Relaxed crystal structures

BeGeB2N4 (I-4), relaxed in r2SCAN:
{"group": "I-4", "cell": {"a": 3.937, "c": 7.623}, "sites": [["B", "2a", 0, 0, 0], ["B", "2c", 0, 0.5, 0.25], ["Ge", "2b", 0, 0, 0.5], ["Be", "2d", 0, 0.5, 0.75], ["N", "8g", 0.2066, 0.2398, 0.13]]}

Be5Ge2Si3N10 (I-4), relaxed in r2SCAN:
{"group": "I-4", "cell": {"a": 9.171, "c": 8.239}, "sites": [["Be", "2a", 0, 0, 0], ["Be", "8g", 0.3999, 0.7984, 0.0013], ["Be", "2d", 0, 0.5, 0.75], ["Be", "8g", 0.3992, 0.3011, 0.7516], ["Si", "2b", 0, 0, 0.5], ["Ge", "8g", 0.401, 0.7998, 0.5004], ["Si", "2c", 0, 0.5, 0.25], ["Si", "8g", 0.4012, 0.3015, 0.2476], ["N", "8g", 0.1448, 0.0467, 0.1298], ["N", "8g", 0.5449, 0.8467, 0.1291], ["N", "8g", 0.9437, 0.6468, 0.1305], ["N", "8g", 0.3529, 0.4483, 0.1228], ["N", "8g", 0.7467, 0.2454, 0.1312]]}

Be5Ge2Si3N10 (Pna21), relaxed in r2SCAN:
{"group": "Pna2_1", "cell": {"a": 25.199, "b": 5.807, "c": 4.74}, "sites": [["Be", "4a", 0.0162, 0.1273, -0.0033], ["Be", "4a", 0.1146, 0.3759, 0.0004], ["Be", "4a", 0.2172, 0.1261, 0.0008], ["Be", "4a", 0.3156, 0.3759, 0.0007], ["Be", "4a", 0.418, 0.1246, 0], ["Si", "4a", 0.0164, 0.6234, -0.0031], ["Ge", "4a", 0.1171, 0.8757, 0.0001], ["Si", "4a", 0.2173, 0.6253, 0.0002], ["Ge", "4a", 0.3178, 0.8752, 0.0002], ["Si", "4a", 0.4185, 0.6268, 0], ["N", "4a", 0.0163, 0.1283, 0.3769], ["N", "4a", 0.1133, 0.3729, 0.3728], ["N", "4a", 0.2181, 0.1175, 0.3731], ["N", "4a", 0.3138, 0.3731, 0.373], ["N", "4a", 0.4189, 0.1188, 0.3729], ["N", "4a", 0.0158, 0.6219, 0.3684], ["N", "4a", 0.1155, 0.8793, 0.3926], ["N", "4a", 0.2169, 0.6337, 0.3687], ["N", "4a", 0.317, 0.8788, 0.3927], ["N", "4a", 0.4179, 0.633, 0.3689]]}

Be5Ge2Si3N10 (P21), relaxed in r2SCAN:
{"group": "P2_1", "cell": {"a": 14.55, "b": 4.736, "c": 5.018, "beta": 90}, "sites": [["Si", "2a", -0.0015, -0.0032, 0.3307], ["Ge", "2a", 0.199, 0, 0.3305], ["Si", "2a", 0.3998, 0.0003, 0.3241], ["Ge", "2a", 0.6008, -0.0001, 0.3305], ["Si", "2a", 0.802, 0, 0.3245], ["Be", "2a", 0.0981, -0.0043, 0.8341], ["Be", "2a", 0.2991, -0.0005, 0.8344], ["Be", "2a", 0.5, -0.0004, 0.8345], ["Be", "2a", 0.7008, -0.0005, 0.8348], ["Be", "2a", 0.902, -0.0009, 0.833], ["N", "2a", 0, 0.3683, 0.3412], ["N", "2a", 0.199, 0.3931, 0.3402], ["N", "2a", 0.3996, 0.369, 0.3205], ["N", "2a", 0.6004, 0.3928, 0.3413], ["N", "2a", 0.801, 0.3693, 0.3203], ["N", "2a", 0.0994, 0.3748, 0.834], ["N", "2a", 0.2945, 0.3715, 0.84], ["N", "2a", 0.5038, 0.3716, 0.8402], ["N", "2a", 0.6966, 0.3715, 0.8404], ["N", "2a", 0.9057, 0.3726, 0.8401]]}

Be5Ge2Si3N10 (C222), relaxed in r2SCAN:
{"group": "C222", "cell": {"a": 20.588, "b": 4.12, "c": 4.074}, "sites": [["Si", "2a", 0, 0, 0], ["Si", "4e", 0.2011, 0, 0], ["Ge", "4e", 0.3992, 0, 0], ["Be", "2c", 0.5, 0, 0.5], ["Be", "4f", 0.1004, 0, 0.5], ["Be", "4f", 0.2986, 0, 0.5], ["N", "8l", 0.0484, 0.2404, 0.2573], ["N", "8l", 0.1528, 0.7613, 0.2595], ["N", "4k", 0.25, 0.25, 0.2438]]}
